Monoclinic Nb8NiPt3 from first principles

Nb8NiPt3 was derived from Nb2Pt (Fmmm; itself a constructed crystal) by replacing 25% of the Pt by Ni in an ordered pattern.

How was it computed?
Structure relaxed by r2SCAN in a DFT program. Relaxed separately: the hybrid HSE06, PBEsol and the machine-learned potential MACE-MPA-0.

Computing times, on virtual CPUs of a shared AMD EPYC server
Method | k-points | One run
r2SCAN | 6×6×5 | 1.8 min on 1 CPU
PBEsol | 6×6×5 | 73 s on 1 CPU
r2SCAN (second run) | 6×6×5 | 65 s on 1 CPU
HSE06 | 6×6×5 | 2.1 min on 8 CPUs
MACE-MPA-0 | n/a | under 1 s on 1 CPU
One run is the wall time to compute the 12-atom cell from scratch, at fixed geometry with those k-points, plus any analysis of its bands, orbitals and charges, which differs between methods.

The properties listed below are for a state with no moment on Ni. HSE06 tends to make a metal's bands too wide and its moments too large, so a GGA is often nearer to measurement. The density of states is a broadened average over interpolated bands, and can be 20% or more from the value at the Fermi level itself.

Where are the atoms?
Monoclinic, C2/m (No. 12), with a = 8.402 Å, b = 7.358 Å, c = 6.760 Å, β = 108.0°
Nb 8j (0.080, 0.242, 0.319), 4i (0.172, 0, 0.681), 4i (0.333, 0, 0.322)
Ni 2a (0, 0, 0)
Pt 4e (1/4, 1/4, 0), 2b (0, 1/2, 0)

What is known of its stability?
At 0 K, PBEsol finds no imaginary vibration at the zone centre. Its r2SCAN energy of mixing from Nb2Pt and Nb2Ni in the Fmmm structure is −3 meV/atom.

What does the calculation predict?
Property | r2SCAN | HSE06 | PBEsol | MACE-MPA-0
Formation energy (eV/atom) | −0.377 | −0.408 | −0.353 | −0.335
Volume per atom (Å³) | 16.56 | 16.37 | 16.20 | 16.79
Bulk modulus (GPa) | n/a | n/a | 219 | 192
Density of states within 0.4 eV of E_F (states/eV per atom) | 0.76 | 0.62 | 0.79 | n/a
Shear modulus (GPa) | n/a | n/a | 73 | 48
Debye temperature from elasticity (K) | n/a | n/a | 328 | 270

It has no band gap in r2SCAN, and the states at the Fermi level are mainly Nb d. It has none in HSE06 either.